Relaxed structures: R-3c Al2O3(0001) on P21 Te2O5(10-1)

2 cells of Al2O3(0001) on 1 of Te2O5(10-1), with [1-210] along [010]; the film is strained by +1.0% and −1.4% in the plane and +0.2% along its normal. The learned potential PET-MAD placed the film on the substrate, for up to three pairs of terminations. DFT then relaxed up to 6 Å on each side of the interface, with the rest of the substrate held and the rest of the film rigid, and the same atoms of each slab alone.

The interface (32 Al, 88 O and 16 Te atoms), relaxed in r2SCAN+rVV10:
136
Lattice="4.6808 0 0 0 8.3112 0 0 0 50.4" pbc="T T F"
O 3.76 1.357 6.931
O 3.308 6.88 7.443
Te 4.579 5.398 8.04
Te 4.166 0.156 8.185
O 0.825 7.078 8.485
O 1.592 4.603 8.689
O 0.818 1.357 9.011
O 3.154 0.047 9.791
O 3.939 5.278 9.887
O 2.861 2.749 9.983
Te 2.275 4.508 10.544
Te 1.852 1.221 10.624
O 0.983 8.001 11.267
O 0.742 2.595 11.483
O 3.051 1.174 12.176
O 3.36 4.062 12.328
Te 4.176 2.538 13.047
Te 0.009 7.54 13.018
O 0.438 0.985 13.645
O 1.652 6.898 13.639
O 0.71 3.644 14.015
O 3.051 2.309 14.593
O 2.779 4.969 14.962
O 3.993 7.367 14.968
Te 1.836 3.416 15.56
Te 2.35 6.725 15.589
O 0.985 1.897 16.21
O 0.724 4.744 16.458
O 3.064 3.344 17.078
O 3.325 6.191 17.326
Te 0.009 1.363 17.947
Te 4.176 4.672 17.976
O 1.652 0.721 18.568
O 0.438 3.119 18.573
O 0.71 5.778 18.943
O 3.051 4.443 19.521
O 3.993 1.189 19.896
O 2.779 7.102 19.891
Te 2.35 0.547 20.518
Te 1.836 5.549 20.488
O 1.001 4.039 21.204
O 0.651 6.887 21.268
O 2.989 5.59 22.094
O 3.43 0.15 22.256
Te 4.226 6.887 22.851
Te 0 3.522 23.018
O 0.43 5.322 23.527
O 1.069 7.865 23.57
O 1.58 2.829 23.695
O 3.379 6.963 24.57
O 3.933 3.457 24.99
Te 1.776 7.748 25.311
O 2.8 1.101 25.531
Te 2.3 2.995 25.792
O 0.335 0.369 25.923
O 1.471 6.028 25.917
Al 4.144 1.058 27.339
O 3.302 2.706 27.545
Al 1.547 5.625 27.667
O 3.11 8.162 28.048
O 0.894 4.061 28.107
O 3.222 5.529 28.098
O 0.928 1.465 28.18
O 0.72 7.008 28.236
Al 3.943 4.133 28.908
Al 1.604 0.021 29.035
Al 3.915 6.886 29.274
Al 1.487 2.732 29.357
O 2.309 1.293 30.243
O 4.579 2.844 30.215
O 2.462 4.076 30.201
O 4.626 5.387 30.254
O 2.332 7.011 30.284
O 0.125 8.289 30.292
Al 3.906 1.347 31.109
Al 1.572 5.518 31.09
Al 3.899 4.11 31.566
Al 1.552 8.251 31.602
O 3.185 0.068 32.428
O 0.661 1.34 32.422
O 3.185 2.612 32.418
O 0.844 4.224 32.428
O 3.001 5.496 32.422
O 0.844 6.767 32.418
Al 1.56 2.733 33.264
Al 3.9 6.888 33.264
Al 3.908 1.331 33.745
Al 1.567 5.487 33.745
O 2.283 1.453 34.59
O 0.127 2.725 34.586
O 2.283 3.997 34.582
O 4.623 5.609 34.59
O 2.467 6.88 34.586
O 4.623 8.152 34.582
Al 3.908 4.118 35.428
Al 1.568 8.274 35.428
Al 1.56 2.717 35.908
Al 3.901 6.873 35.908
O 0.844 1.226 36.745
O 0.661 4.11 36.749
O 3.185 5.382 36.745
O 3.001 8.266 36.749
O 3.185 2.838 36.754
O 0.844 6.994 36.754
Al 3.9 1.347 37.591
Al 1.56 5.503 37.591
Al 3.908 4.102 38.071
Al 1.567 8.257 38.071
O 4.623 0.068 38.917
O 2.467 1.339 38.912
O 4.623 2.611 38.909
O 2.283 4.224 38.917
O 0.127 5.495 38.912
O 2.283 6.767 38.909
Al 1.569 2.732 39.759
Al 3.909 6.888 39.759
Al 3.902 1.326 40.215
Al 1.561 5.481 40.215
O 0.831 1.428 41.1
O 3.023 2.716 41.086
O 0.833 4.009 41.087
O 3.171 5.583 41.1
O 0.683 6.871 41.086
O 3.173 8.165 41.087
Al 3.911 4.106 42.093
Al 1.571 8.262 42.093
Al 1.573 2.712 42.355
Al 3.914 6.868 42.355
O 2.254 1.293 43.24
O 0.018 2.823 43.246
O 2.427 4.036 43.237
O 4.594 5.448 43.24
O 2.358 6.979 43.246
O 0.087 8.192 43.237
Al 3.929 1.332 43.438
Al 1.589 5.488 43.438

The strained slab of R-3c Al2O3(0001) alone (32 Al and 48 O atoms), relaxed in r2SCAN+rVV10:
80
Lattice="4.6808 0 0 0 8.3112 0 0 0 28.8" pbc="T T F"
Al 3.875 1.341 6.663
Al 1.535 5.496 6.663
O 0.871 1.379 6.825
O 3.037 2.794 6.826
O 0.765 4.003 6.817
O 3.211 5.535 6.825
O 0.696 6.95 6.826
O 3.105 8.159 6.816
Al 3.891 4.115 7.706
Al 1.551 8.271 7.705
Al 1.554 2.721 7.968
Al 3.894 6.877 7.968
O 2.295 1.243 8.964
O 4.633 2.819 8.978
O 2.443 4.111 8.979
O 4.636 5.399 8.965
O 2.292 6.975 8.979
O 0.103 8.267 8.979
Al 3.905 1.347 9.854
Al 1.564 5.502 9.854
Al 3.897 4.096 10.305
Al 1.557 8.251 10.305
O 3.183 0.061 11.161
O 0.659 1.333 11.156
O 3.183 2.604 11.151
O 0.842 4.217 11.161
O 2.999 5.488 11.156
O 0.842 6.76 11.151
Al 1.558 2.725 11.997
Al 3.898 6.881 11.997
Al 3.906 1.324 12.478
Al 1.565 5.48 12.478
O 2.281 1.446 13.323
O 0.125 2.717 13.319
O 2.281 3.989 13.315
O 4.621 5.602 13.323
O 2.465 6.873 13.319
O 4.621 8.145 13.315
Al 3.906 4.111 14.161
Al 1.566 8.267 14.161
Al 1.558 2.71 14.641
Al 3.899 6.865 14.641
O 0.842 1.219 15.478
O 3.183 2.831 15.487
O 0.659 4.103 15.482
O 3.183 5.375 15.478
O 0.842 6.987 15.487
O 2.999 8.259 15.482
Al 3.898 1.34 16.324
Al 1.558 5.496 16.324
Al 3.906 4.095 16.804
Al 1.565 8.25 16.804
O 4.621 0.061 17.65
O 2.465 1.332 17.645
O 4.621 2.604 17.642
O 2.281 4.217 17.65
O 0.125 5.488 17.645
O 2.281 6.76 17.642
Al 1.567 2.725 18.492
Al 3.908 6.881 18.492
Al 3.9 1.319 18.948
Al 1.559 5.474 18.948
O 0.829 1.421 19.834
O 3.021 2.709 19.819
O 0.831 4.002 19.82
O 3.17 5.576 19.834
O 0.681 6.864 19.819
O 3.171 8.157 19.82
Al 3.91 4.099 20.826
Al 1.569 8.255 20.826
Al 1.572 2.705 21.089
Al 3.912 6.861 21.089
O 2.252 1.286 21.973
O 0.016 2.816 21.98
O 2.425 4.029 21.971
O 4.592 5.441 21.973
O 2.356 6.972 21.98
O 0.085 8.184 21.971
Al 3.927 1.325 22.171
Al 1.587 5.481 22.171
